Relaxed structures from a DFT study of a vacancy of N in AlN (P63mc)

They can include metastable forms, forms that only their symmetry keeps from distorting, and reference structures, such as a clean host or a free molecule. Many lattices were held, and may come from another functional. Learned potentials proposed many of the starting structures, and made any amorphous part.

A supercell with the defect (80 Al and 79 N atoms, charge +3), relaxed in r2SCAN:
159
Lattice="-12.4285 0 0 6.2142 -5.3817 9.9579 -1.5536 13.4542 0" pbc="T T T"
Al -12.435 1.776 0.008
Al -6.214 1.793 0.011
Al -3.112 1.799 0.018
Al -4.661 4.479 0.002
Al -6.197 7.174 0.004
Al -3.124 7.175 0.005
Al -7.758 9.885 0.015
Al -4.661 9.873 0.018
Al -1.562 9.885 0.013
Al -12.425 12.564 0.008
Al -9.32 12.563 0.01
Al -6.21 12.564 0.02
Al -3.115 12.559 0.018
Al -10.875 6.278 1.767
N -10.874 -0.896 1.902
N -7.766 -0.898 1.905
N -4.657 -0.893 1.909
N -1.561 -0.898 1.908
N -9.317 1.79 1.901
N -6.212 1.793 1.907
N -3.11 1.796 1.91
N -0.004 1.79 1.907
N -10.875 4.455 1.868
N -7.768 4.485 1.9
N -4.661 4.481 1.903
N -1.553 4.486 1.901
N -9.297 7.192 1.869
N -6.214 7.176 1.901
N -3.108 7.177 1.902
N -0.024 7.193 1.87
N -10.875 9.866 1.898
N -7.767 9.872 1.91
N -4.662 9.87 1.91
N -1.555 9.871 1.906
Al -10.874 0.895 2.483
Al -7.759 0.894 2.488
Al -4.66 0.899 2.503
Al -1.565 0.895 2.492
Al -9.311 3.58 2.462
Al -6.21 3.581 2.492
Al -3.111 3.584 2.494
Al -0.011 3.582 2.465
Al -7.76 6.272 2.464
Al -4.661 6.271 2.474
Al -1.562 6.274 2.464
Al -9.323 8.983 2.466
Al -6.212 8.971 2.487
Al -3.109 8.973 2.486
Al 0.001 8.984 2.467
Al -10.874 11.667 2.488
Al -7.763 11.672 2.492
Al -4.665 11.663 2.505
Al -1.556 11.672 2.485
N -9.321 -1.792 4.389
N -6.205 -1.774 4.396
N -3.115 -1.796 4.406
N -0.002 -1.769 4.384
N -7.749 0.891 4.394
N -4.659 0.902 4.408
N -1.576 0.893 4.396
N 1.555 0.909 4.39
N -9.307 3.579 4.373
N -6.219 3.584 4.4
N -3.102 3.587 4.401
N -0.015 3.579 4.375
N -7.758 6.271 4.374
N -4.661 6.261 4.375
N -1.564 6.272 4.375
N -9.322 8.992 4.375
N -6.219 8.961 4.392
N -3.101 8.966 4.392
N -0.001 8.994 4.375
Al -7.766 -0.899 4.98
Al -4.654 -0.882 5
Al -1.565 -0.897 4.982
Al 1.556 -0.892 4.98
Al -9.291 1.742 4.974
Al -0.03 1.74 4.974
Al -6.204 1.79 4.997
Al -3.118 1.794 4.998
Al -7.756 4.476 4.99
Al -4.661 4.473 4.979
Al -1.565 4.478 4.991
Al -6.163 7.174 4.976
Al -3.158 7.176 4.975
Al -7.733 9.919 4.976
Al -4.662 9.868 4.983
Al -1.587 9.926 4.976
Al 1.553 9.89 4.993
Al 1.554 4.077 5.109
Al -8.974 7.382 5.109
Al -0.349 7.385 5.11
N -6.222 -3.598 6.868
N -3.106 -3.598 6.876
N 0.007 -3.593 6.868
N 3.106 -3.587 6.88
N -7.773 -0.899 6.876
N -4.661 -0.892 6.921
N -1.548 -0.901 6.877
N 1.553 -0.893 6.876
N -6.208 1.792 6.919
N -3.113 1.792 6.92
N 0.004 1.806 6.868
N 3.103 1.806 6.868
N -7.773 4.49 6.878
N -4.661 4.493 6.875
N -1.548 4.49 6.879
N 1.553 4.49 6.877
N -9.327 7.176 6.877
N -6.222 7.172 6.869
N -3.099 7.172 6.868
N 0.004 7.177 6.877
Al -6.228 -1.8 7.462
Al -3.093 -1.806 7.46
Al 0.005 -1.792 7.472
Al 3.102 -1.784 7.473
Al -7.779 0.889 7.461
Al -4.661 0.895 7.506
Al -1.542 0.887 7.461
Al 1.553 0.895 7.47
Al -6.209 3.601 7.462
Al -3.112 3.601 7.463
Al -0.03 3.578 7.503
Al 3.137 3.579 7.503
Al -7.745 6.262 7.503
Al -4.66 6.282 7.474
Al -1.576 6.262 7.504
Al 1.552 6.28 7.482
Al -6.212 8.97 7.473
Al -3.105 8.969 7.472
Al 0.006 9.006 7.506
Al 3.097 9.004 7.504
N -4.663 -4.483 9.368
N -1.544 -4.49 9.366
N 1.556 -4.486 9.378
N 4.652 -4.49 9.379
N -6.236 -1.815 9.358
N -3.086 -1.813 9.358
N 0.005 -1.8 9.367
N 3.103 -1.798 9.369
N -1.527 0.891 9.357
N 1.554 0.895 9.366
N 4.635 0.891 9.357
N -6.222 3.62 9.358
N -3.099 3.619 9.359
N 0.002 3.592 9.38
N 3.105 3.593 9.38
N -7.774 6.29 9.378
N -4.659 6.289 9.367
N -1.546 6.288 9.378
N 1.552 6.279 9.358
N -4.661 0.898 9.529
Al -4.66 -0.998 9.891
Al -6.3 1.846 9.893
Al -3.021 1.845 9.892
Al -3.096 -3.607 9.957
Al -1.54 -0.906 9.952
Al 4.647 -0.904 9.954
Al -4.66 4.503 9.955
